Relaxed structures: Ag2InN2I

Films of Ag2InN2I with (100) faces were cut to different thicknesses. Each has the bulk's composition, and bare surfaces. The in-plane lattice was held at the bulk's, and all atoms relaxed.

The (100) surface of Ag2InN2I (I-4m2), 4.3 Å film, relaxed in PBEsol (VASP):
12
Lattice="4.2582 0 0 0 11.4043 0 0 0 15.1293" pbc="T T F"
I 2.129 6.051 5.952
In 0 2.128 6.371
N 2.129 1.93 6.526
Ag 0 9.176 7.008
N 2.129 9.307 7.18
Ag 2.129 11.323 7.192
N 0 3.605 7.95
Ag 0 5.62 7.938
Ag 2.129 3.474 8.121
N 0 7.632 8.603
In 2.129 7.831 8.758
I 0 0.349 9.177

The (100) surface of Ag2InN2I (I-4m2), 6.4 Å film, relaxed in PBEsol (VASP):
18
Lattice="4.2582 0 0 0 11.4043 0 0 0 17.2587" pbc="T T F"
N 2.129 2.158 6.528
In 0 2.866 6.451
I 2.129 5.628 6.451
Ag 0 8.988 6.525
Ag 2.129 0.009 6.634
N 2.129 9.333 6.671
Ag 2.129 2.602 8.629
N 0 3.348 8.629
Ag 0 5.562 8.629
N 0 7.71 8.629
In 2.129 8.393 8.629
I 0 11.361 8.629
Ag 2.129 0.009 10.625
N 2.129 9.333 10.588
N 2.129 2.158 10.731
Ag 0 8.988 10.734
In 0 2.866 10.808
I 2.129 5.628 10.808

The (100) surface of Ag2InN2I (I-4m2), 8.5 Å film, relaxed in PBEsol (VASP):
24
Lattice="4.2582 0 0 0 11.4043 0 0 0 19.388" pbc="T T F"
Ag 0 9.476 6.113
I 2.129 5.618 6.405
N 2.129 9.541 6.412
Ag 2.129 0.171 6.684
N 2.129 2.282 6.74
In 0 2.958 6.707
In 2.129 8.304 8.173
N 0 7.636 8.536
Ag 0 5.47 8.671
I 0 11.222 8.776
Ag 2.129 2.503 8.851
N 0 3.244 8.923
Ag 0 8.206 10.537
N 2.129 8.947 10.465
I 2.129 5.519 10.612
Ag 2.129 11.173 10.718
N 2.129 1.934 10.852
In 0 2.602 11.215
N 0 7.984 12.648
Ag 0 5.873 12.704
In 2.129 8.661 12.681
N 0 3.839 12.976
I 0 11.32 12.983
Ag 2.129 3.774 13.275
